Relaxed surfaces of Al2S3 (R-3c)

Miller indices refer to the conventional cell with roughly a = 6.0 Å, c = 16.5 Å. A slab's termination, or an adsorbate's site, needn't be the most stable one. Unless it was free, the lattice is the bulk crystal's, which may come from another functional.

A (01-12) slab (12 Al and 18 S atoms), relaxed in r2SCAN:
30
Lattice="6.0401 0 0 0 6.4765 0 0 0 25.4385" pbc="T T F"
S 2.118 1 6.893
S 0.902 4.238 6.893
Al 0.237 2.075 7.662
Al 2.783 5.313 7.662
S 4.874 0.188 8.168
S 4.186 3.426 8.168
Al 3.033 1.538 9.069
Al 6.028 4.777 9.069
S 0.985 2.614 9.757
S 2.035 5.852 9.757
S 3.963 1.477 11.329
S 5.098 4.715 11.329
Al 6.018 2.505 11.897
Al 3.042 5.743 11.897
S 1.164 0.632 12.719
S 1.856 3.871 12.719
Al 3.042 1.998 13.541
Al 6.018 5.237 13.541
S 5.098 3.026 14.11
S 3.963 6.265 14.11
S 2.035 1.889 15.682
S 0.985 5.127 15.682
Al 6.028 2.965 16.369
Al 3.033 6.203 16.369
S 4.874 1.077 17.271
S 4.186 4.316 17.271
Al 2.783 2.429 17.777
Al 0.237 5.667 17.777
S 2.118 0.265 18.545
S 0.902 3.503 18.545

A (01-12) slab (20 Al and 30 S atoms), relaxed in r2SCAN with the first 18 atoms held:
50
Lattice="6.0401 0 0 0 6.4765 0 0 0 34.2542" pbc="T T F"
Al 3.02 1.993 13.589
Al 0 5.231 13.589
S 5.114 3.007 14.071
S 3.946 6.245 14.071
S 2.094 1.918 15.776
S 0.926 5.156 15.776
Al 0 2.932 16.258
Al 3.02 6.17 16.258
S 4.872 1.054 17.127
S 4.188 4.292 17.127
Al 3.02 2.415 17.997
Al 0 5.653 17.997
S 2.094 0.191 18.479
S 0.926 3.429 18.479
S 3.946 2.339 20.184
S 5.114 5.578 20.184
Al 3.02 0.115 20.665
Al 0 3.353 20.665
S 2.119 0.996 6.897
S 0.901 4.234 6.897
Al 0.238 2.071 7.663
Al 2.782 5.309 7.663
S 4.874 0.185 8.168
S 4.186 3.423 8.168
Al 3.038 1.535 9.075
Al 6.022 4.774 9.075
S 0.99 2.61 9.758
S 2.03 5.848 9.758
S 3.952 1.48 11.332
S 5.109 4.718 11.332
Al 6.017 2.498 11.883
Al 3.043 5.737 11.883
S 1.166 0.63 12.741
S 1.854 3.868 12.741
S 1.166 1.478 21.513
S 1.854 4.717 21.513
Al 3.043 2.848 22.372
Al 6.017 6.086 22.372
S 3.952 0.628 22.922
S 5.109 3.866 22.922
S 2.03 2.736 24.496
S 0.99 5.975 24.496
Al 3.038 0.573 25.179
Al 6.022 3.811 25.179
S 4.874 1.924 26.086
S 4.186 5.162 26.086
Al 0.238 0.038 26.591
Al 2.782 3.276 26.591
S 2.119 1.113 27.357
S 0.901 4.351 27.357
